Relaxed structures: Pnma PtSi(100) on Im-3m Ta(110)

4 cells of PtSi(100) on 11 of Ta(110), with [010] along [3-3-1]; the film is strained by +0.9% and −2.3% in the plane and +0.8% along its normal. The learned potential PET-MAD placed the film on the substrate, for up to three pairs of terminations. DFT then relaxed up to 6 Å on each side of the interface, with the rest of the substrate held and the rest of the film rigid, and the same atoms of each slab alone.

The interface (40 Pt, 40 Si and 55 Ta atoms), relaxed in r2SCAN+rVV10:
135
Lattice="-6.6563 2.6896 0 -4.7545 -10.7582 0 0 0 38.4" pbc="T T F"
Ta -8.557 -8.071 7.195
Ta -5.705 -8.071 7.195
Ta -9.508 -5.382 7.195
Ta -6.656 -5.382 7.195
Ta -3.803 -5.382 7.195
Ta -7.607 -2.692 7.195
Ta -4.754 -2.692 7.195
Ta -1.901 -2.692 7.195
Ta -5.705 -0.003 7.195
Ta -2.852 -0.003 7.195
Ta -6.656 2.687 7.195
Ta -6.656 -9.414 9.4
Ta -10.46 -6.725 9.4
Ta -7.607 -6.725 9.4
Ta -4.754 -6.725 9.4
Ta -8.558 -4.035 9.4
Ta -5.705 -4.035 9.4
Ta -2.852 -4.035 9.4
Ta -6.656 -1.346 9.4
Ta -3.803 -1.346 9.4
Ta -0.951 -1.346 9.4
Ta -4.754 1.344 9.4
Ta -8.558 -8.069 11.765
Ta -5.705 -8.069 11.765
Ta -9.509 -5.379 11.765
Ta -6.656 -5.379 11.765
Ta -3.804 -5.379 11.765
Ta -7.607 -2.69 11.765
Ta -4.755 -2.69 11.765
Ta -1.902 -2.69 11.765
Ta -5.705 0 11.765
Ta -2.853 0 11.765
Ta 0 0 11.765
Ta -4.766 -6.773 14.012
Ta -8.559 -4.043 14.039
Ta -5.699 -4.025 14.005
Ta -2.838 -3.971 13.956
Ta -6.691 -1.356 14.011
Ta -6.65 -9.403 14.081
Ta -10.467 -6.741 14.132
Ta -7.61 -6.744 14.065
Ta -3.846 -1.338 14.076
Ta -0.974 -1.317 14.094
Ta -4.754 1.367 14.06
Ta -3.725 -5.241 16.073
Ta -5.9 -0.111 16.205
Ta -6.576 -5.421 16.261
Ta -3.01 0.058 16.329
Ta -9.497 -5.289 16.425
Ta -2.052 -2.724 16.449
Ta -5.663 -8.073 16.503
Ta -8.524 -8 16.535
Ta -7.611 -2.709 16.453
Ta -4.861 -2.716 16.504
Ta -0.062 0.011 16.5
Si -4.415 -6.184 18.186
Si -4.958 0.926 18.151
Si -7.797 -4.683 18.343
Si -1.857 -0.837 18.365
Pt -3.286 -4.052 18.894
Pt -4.134 -1.232 18.901
Pt -7.174 0.067 18.935
Pt -5.831 -9.419 18.996
Pt -6.603 -6.655 18.966
Pt -6.655 -2.712 19.103
Pt -9.099 -7.92 19.243
Pt -9.944 -5.277 19.212
Si -5.473 -4.575 19.95
Si -8.893 -3.158 20.069
Si -3.196 0.899 20.067
Si -6.501 2.234 20.057
Si -2.722 -2.525 20.726
Si -5.162 -7.897 20.834
Si -6.005 -1.159 20.854
Si -8.408 -6.468 20.975
Pt -6.213 -5.962 21.832
Pt -3.845 -0.617 21.821
Pt -7.224 0.732 21.807
Pt -6.093 -9.942 21.888
Pt -9.595 -4.616 21.937
Pt -3.703 -4.548 21.851
Pt -7.031 -3.183 21.938
Pt -9.409 -8.585 21.98
Si -4.827 -2.672 22.847
Si -7.207 -8.045 22.875
Si -10.583 -6.704 22.883
Si -8.19 -1.308 22.852
Si -4.368 -6.05 23.699
Si -7.696 -4.705 23.699
Si -1.99 -0.671 23.699
Si -5.319 0.674 23.699
Pt -5.756 -9.353 24.725
Pt -9.084 -8.009 24.725
Pt -6.563 -6.596 24.66
Pt -9.891 -5.251 24.66
Pt -3.379 -3.974 24.725
Pt -6.707 -2.629 24.725
Pt -4.186 -1.216 24.66
Pt -7.514 0.128 24.66
Si -5.575 -4.519 25.686
Si -8.903 -3.175 25.686
Si -3.198 0.86 25.686
Si -6.526 2.204 25.686
Si -5.114 -7.924 26.569
Si -8.443 -6.58 26.569
Si -2.737 -2.545 26.569
Si -6.065 -1.201 26.569
Pt -6.255 -6.018 27.445
Pt -9.584 -4.673 27.445
Pt -3.878 -0.639 27.445
Pt -7.206 0.706 27.445
Pt -6.113 -9.984 27.534
Pt -9.441 -8.639 27.534
Pt -3.736 -4.605 27.534
Pt -7.064 -3.26 27.534
Si -7.24 -8.072 28.586
Si -10.568 -6.728 28.586
Si -4.863 -2.693 28.586
Si -8.191 -1.348 28.586
Si -4.346 -6.024 29.432
Si -7.674 -4.679 29.432
Si -1.969 -0.645 29.432
Si -5.297 0.7 29.432
Pt -6.496 -6.513 30.279
Pt -9.824 -5.168 30.279
Pt -4.119 -1.133 30.279
Pt -7.447 0.211 30.279
Pt -5.801 -9.347 30.392
Pt -9.13 -8.002 30.392
Pt -3.424 -3.968 30.392
Pt -6.752 -2.623 30.392
Si -5.593 -4.491 31.219
Si -8.921 -3.146 31.219
Si -3.215 0.888 31.219
Si -6.544 2.233 31.219

The strained slab of Pnma PtSi(100) alone (40 Pt and 40 Si atoms), relaxed in r2SCAN+rVV10:
80
Lattice="-6.6563 2.6896 0 -4.7545 -10.7582 0 0 0 26.88" pbc="T T F"
Si -7.83 -4.787 6.949
Si -2.124 -0.753 6.948
Si -4.502 -6.133 6.957
Si -5.453 0.591 6.957
Pt -6.685 -6.672 7.781
Pt -10.003 -5.329 7.78
Pt -4.298 -1.294 7.78
Pt -7.636 0.052 7.781
Pt -5.992 -9.486 7.948
Pt -6.943 -2.762 7.948
Pt -9.326 -8.144 7.955
Pt -3.62 -4.109 7.955
Si -5.755 -4.59 8.743
Si -9.078 -3.244 8.74
Si -3.373 0.791 8.74
Si -6.706 2.134 8.743
Si -5.144 -7.856 9.565
Si -8.472 -6.51 9.569
Si -2.766 -2.476 9.569
Si -6.095 -1.132 9.565
Pt -6.231 -5.942 10.67
Pt -9.56 -4.596 10.668
Pt -3.854 -0.561 10.668
Pt -7.182 0.782 10.67
Pt -6.054 -9.923 10.768
Pt -9.383 -8.578 10.768
Pt -3.678 -4.544 10.768
Pt -7.005 -3.199 10.768
Si -7.217 -8.015 11.597
Si -10.544 -6.669 11.597
Si -4.839 -2.635 11.597
Si -8.168 -1.291 11.597
Si -4.42 -6.045 12.494
Si -7.748 -4.701 12.494
Si -2.042 -0.666 12.494
Si -5.371 0.679 12.494
Pt -5.808 -9.349 13.519
Pt -9.136 -8.004 13.519
Pt -6.615 -6.591 13.454
Pt -9.943 -5.247 13.454
Pt -3.431 -3.97 13.519
Pt -6.759 -2.625 13.519
Pt -4.238 -1.212 13.454
Pt -7.566 0.133 13.454
Si -5.627 -4.515 14.48
Si -8.955 -3.17 14.48
Si -3.25 0.864 14.48
Si -6.578 2.209 14.48
Si -5.166 -7.92 15.363
Si -8.495 -6.575 15.363
Si -2.789 -2.541 15.363
Si -6.117 -1.196 15.363
Pt -6.307 -6.014 16.239
Pt -9.636 -4.669 16.239
Pt -3.93 -0.635 16.239
Pt -7.258 0.71 16.239
Pt -6.165 -9.979 16.328
Pt -9.493 -8.635 16.328
Pt -3.788 -4.6 16.328
Pt -7.116 -3.255 16.328
Si -7.292 -8.068 17.38
Si -10.62 -6.723 17.38
Si -4.915 -2.689 17.38
Si -8.243 -1.344 17.38
Si -4.398 -6.019 18.226
Si -7.726 -4.675 18.226
Si -2.021 -0.64 18.226
Si -5.349 0.704 18.226
Pt -6.548 -6.508 19.073
Pt -9.876 -5.164 19.073
Pt -4.171 -1.129 19.073
Pt -7.499 0.216 19.073
Pt -5.853 -9.343 19.187
Pt -9.181 -7.998 19.187
Pt -3.476 -3.964 19.187
Pt -6.804 -2.619 19.187
Si -5.645 -4.487 20.013
Si -8.973 -3.142 20.013
Si -3.267 0.892 20.013
Si -6.596 2.237 20.013
